Relaxed surfaces of CaSrBi2Mn2H2 (Pmma)

Miller indices refer to the conventional cell with roughly a = 6.2 Å, b = 6.2 Å, c = 9.1 Å. A slab's termination, or an adsorbate's site, needn't be the most stable one. Unless it was free, the lattice is the bulk crystal's, which may come from another functional.

A (112) slab (16 Bi, 8 Ca, 16 H, 16 Mn and 8 Sr atoms), relaxed in r2SCAN with the first 32 atoms held:
64
Lattice="8.723 0 0 -0.0184 12.5919 0 0 0 26.5133" pbc="T T F"
H 5.373 8.865 10.845
Mn 1.094 2.518 10.899
Mn 5.453 2.52 10.896
H 1.156 8.765 10.95
Bi 1.079 12.305 11.226
Bi 5.44 12.322 11.242
Ca 3.264 9.597 11.649
Ca 1.088 6.522 11.719
Sr 5.45 6.453 11.653
Sr 7.626 9.666 11.715
Bi 3.273 3.814 12.142
Bi 7.635 3.797 12.125
H 3.196 7.355 12.418
Mn 3.277 1.01 12.469
Mn 7.641 1.007 12.471
H 7.703 7.254 12.522
H 1.02 5.844 13.991
Mn 1.082 12.091 14.042
Mn 5.446 12.089 14.044
H 5.527 5.744 14.095
Bi 1.088 9.301 14.388
Bi 5.45 9.284 14.372
Sr 1.097 3.432 14.798
Ca 7.635 6.576 14.794
Ca 5.459 3.501 14.864
Sr 3.273 6.645 14.861
Bi 3.283 0.776 15.271
Bi 7.644 0.793 15.287
H 7.567 4.333 15.564
Mn 3.27 10.578 15.617
Mn 7.629 10.58 15.615
H 3.35 4.233 15.668
H 5.527 11.536 7.85
H 0.957 11.656 7.809
Bi 5.499 2.649 8.02
Bi 1.056 2.681 8.025
Mn 5.471 5.38 8.013
Mn 1.078 5.415 8.121
Sr 3.281 0.095 8.581
Sr 1.076 9.384 8.618
Ca 7.622 0 8.665
Ca 5.45 9.457 8.738
Bi 3.304 6.852 8.758
Bi 7.602 6.875 8.846
H 7.564 10.317 9.246
Mn 3.281 3.975 9.259
Mn 7.632 3.994 9.294
H 3.32 10.257 9.292
H 5.403 2.841 17.221
Mn 1.091 9.102 17.219
H 1.158 2.78 17.267
Mn 5.442 9.12 17.255
Bi 1.121 6.221 17.667
Ca 1.118 0.505 17.846
Ca 3.272 3.64 17.774
Bi 5.418 6.245 17.755
Sr 5.46 0.41 17.93
Sr 7.646 3.713 17.895
Mn 7.645 7.68 18.394
Mn 3.252 7.717 18.503
Bi 3.223 10.447 18.492
Bi 7.667 10.415 18.488
H 7.766 1.44 18.703
H 3.196 1.561 18.663

A (012) slab (12 Bi, 6 Ca, 12 H, 12 Mn and 6 Sr atoms), relaxed in r2SCAN:
48
Lattice="6.1616 0 0 0 15.3287 0 0 0 25.5718" pbc="T T F"
Bi 4.622 13.575 7.473
H 3.193 3.943 8.324
H 6.05 3.944 8.323
Mn 3.247 11.29 8.334
Mn 5.997 11.29 8.333
Sr 4.622 1.86 8.416
Bi 4.622 8.895 8.531
Ca 4.622 5.627 8.623
Bi 1.541 0.819 9.388
Mn 3.127 13.858 9.873
Mn 6.117 13.858 9.873
Ca 1.541 4.199 10.019
H 0.117 6.122 10.053
H 2.966 6.123 10.053
Sr 1.541 8.198 10.075
Bi 1.541 11.579 10.499
Bi 4.622 3.363 11.424
Mn 0.024 1.032 11.779
Mn 3.058 1.032 11.779
Ca 4.622 10.544 11.843
Sr 4.622 6.781 12.026
H 0.016 8.775 12
H 3.066 8.775 12
Bi 4.622 14.079 12.302
Bi 1.541 5.818 13.27
Sr 1.541 13.116 13.546
H 3.097 11.123 13.572
H 6.147 11.123 13.572
Ca 1.541 9.354 13.728
Mn 3.105 3.537 13.793
Mn 6.138 3.537 13.793
Bi 1.541 1.206 14.148
Bi 4.622 8.319 15.073
Sr 4.622 11.7 15.496
H 3.197 13.776 15.519
H 6.047 13.775 15.518
Ca 4.622 0.37 15.553
Mn 0.046 6.04 15.698
Mn 3.036 6.04 15.698
Bi 4.622 3.75 16.184
Ca 1.541 14.271 16.949
Bi 1.541 11.002 17.041
H 0.113 0.626 17.248
H 2.969 0.625 17.249
Sr 1.541 2.709 17.156
Mn 0.166 8.607 17.238
Mn 2.916 8.607 17.238
Bi 1.541 6.323 18.098

A (102) slab (12 Bi, 6 Ca, 12 H, 12 Mn and 6 Sr atoms), relaxed in r2SCAN with the first 16 atoms held:
48
Lattice="6.1746 0 0 0 15.3077 0 0 0 25.583" pbc="T T F"
Bi 0 8.269 11.355
Ca 0 4.791 11.828
Ca 0 1.024 11.909
H 1.441 2.907 11.868
H 4.733 2.907 11.868
Mn 1.546 10.561 11.868
Mn 4.629 10.561 11.868
Bi 0 12.852 12.381
Bi 3.087 5.775 13.164
H 1.441 0.427 13.696
H 4.733 0.427 13.696
Sr 3.087 2.367 13.732
Mn 1.546 8.081 13.696
Mn 4.629 8.081 13.696
Sr 3.087 13.794 13.66
Bi 3.087 10.386 14.228
Bi 6.173 13.287 7.567
H 1.335 7.794 8.255
H 4.839 7.794 8.254
Mn 1.373 0.293 8.382
Mn 4.798 0.294 8.381
Bi 6.174 2.696 8.423
Ca 0 6.016 8.508
Ca 0 9.714 8.54
Bi 3.087 10.825 9.457
Sr 3.087 3.395 9.997
H 1.557 5.427 10.011
H 4.617 5.427 10.012
Mn 1.494 13.081 9.963
Mn 4.68 13.082 9.964
Sr 3.087 7.477 10.055
Bi 3.087 0.058 10.579
Bi 0 3.304 15.01
Ca 0 15.215 15.433
Mn 1.597 5.576 15.603
Mn 4.577 5.577 15.604
Ca 0 11.243 15.6
H 1.36 13.236 15.611
H 4.814 13.236 15.611
Bi 0 7.848 16.063
Bi 3.087 0.708 17.017
Mn 1.686 3.073 17.209
Mn 4.487 3.073 17.208
Sr 3.087 8.823 17.154
Sr 3.087 12.734 17.233
H 1.602 10.874 17.32
H 4.572 10.874 17.321
Bi 3.087 5.35 18.027

A (001) slab (8 Bi, 4 Ca, 8 H, 8 Mn and 4 Sr atoms, net moment 0.3 μB), relaxed in r2SCAN with the first 14 atoms held:
32
Lattice="6.1616 0 0 0 6.1746 0 0 0 31.9975" pbc="T T F"
Mn 0 1.546 13.421
Mn 3.081 1.546 13.421
Mn 0 4.629 13.421
Mn 3.081 4.629 13.421
Bi 1.54 0 15.193
Bi 4.621 3.087 15.216
Sr 1.54 3.087 16.781
Ca 4.621 0 16.877
H 0 1.441 17.961
H 3.081 1.441 17.961
H 0 4.733 17.961
H 3.081 4.733 17.961
Ca 1.54 0 19.046
Sr 4.621 3.087 19.141
Sr 1.54 3.087 7.844
Ca 4.621 0 8.132
H 0.081 1.41 8.887
H 3.024 1.434 8.891
H 0.056 4.741 8.891
H 3 4.765 8.887
Ca 1.54 0 10.209
Sr 4.621 3.087 10.164
Bi 4.621 0 11.624
Bi 1.54 3.087 11.612
Bi 1.54 3.087 20.634
Bi 4.621 0 20.661
Mn 0.005 1.544 22.485
Mn 3.076 1.544 22.485
Mn 0.005 4.63 22.485
Mn 3.076 4.63 22.485
Bi 1.54 0 24.346
Bi 4.621 3.087 24.34
